Computed properties of Sr4As2ClBr (P1)

Sr4As2ClBr was derived from Sr4P2ClBr (P2/m; itself a constructed crystal) by replacing P by As, then rearranging the Cl and Br atoms into a pattern of space group P1.

The geometry is from HSE06 (VASP, 450 eV cutoff). Values from r2SCAN (VASP) follow a separate relaxation.

Computing times, on virtual CPUs of a shared Intel Xeon server
Method | k-points | One run
HSE06 (VASP) | 2×2×1 | 7.2 min on 16 CPUs
r2SCAN (VASP) | 3×3×2 | 4.2 min on 12 CPUs
MGGAC (VASP) | 3×3×2 | 9.3 min on 6 CPUs
CAM-B3LYP (VASP) | 2×2×1 | 5.8 min on 16 CPUs
One run is the wall time to compute the 24-atom cell from scratch, at fixed geometry with those k-points, plus any analysis of its bands, orbitals and charges, which differs between methods. Semilocal runs correct the energies, forces and stresses of HSE06 (VASP) for a coarse k-mesh, and a single run's time leaves them out.

The formation energy's elemental references include the Br2 molecule. The HSE06 k-mesh is coarse, which can put its gap about 0.1 eV off.

Method | Band gap (eV) | Formation energy (eV/atom) | Volume per atom (Å³)
HSE06 | 2.08 | −1.797 | 32.53
r2SCAN | 1.71 | −1.926 | 32.32

In HSE06 the gap is direct in this ordered cell; the valence edge is mainly As p and Sr d. CAM-B3LYP typically makes a semiconductor's gap 2.5 eV too wide. The hybrid CAM-B3LYP in the program VASP disagrees on the band gap, giving 4.58 eV.

At 0 K, the machine-learned potential MACE-MPA-0 finds no imaginary vibration at the zone centre.

The crystal is triclinic (P1). Its primitive cell in extended XYZ format, in Å:
24
Lattice="2.6183 -4.5408 -7.3074 -5.2378 -0.0069 -7.3088 2.618 9.0622 -7.295" pbc="T T T"
As 5.226 4.505 -14.584
As 2.628 4.545 -7.329
As -2.619 -0.015 -14.598
As -1.32 2.245 -7.287
As 1.309 6.787 -14.593
As 1.318 2.271 -14.636
Cl 0.002 9.053 -10.945
Cl 0.004 4.532 -10.967
Cl 3.923 6.794 -10.944
Br -0.003 -0.008 -10.955
Br 3.925 2.253 -10.955
Br -3.925 2.258 -10.957
Sr 0.018 4.551 -16.215
Sr 0.012 -0.022 -16.172
Sr -2.637 -0.025 -8.867
Sr -0.005 -0.025 -5.707
Sr 2.598 4.526 -13.011
Sr 0.004 4.538 -5.763
Sr -1.329 -2.302 -13.015
Sr -1.296 6.775 -13.012
Sr -1.293 2.283 -13.058
Sr 1.308 -2.288 -8.864
Sr 1.314 6.807 -8.918
Sr 1.294 2.266 -8.864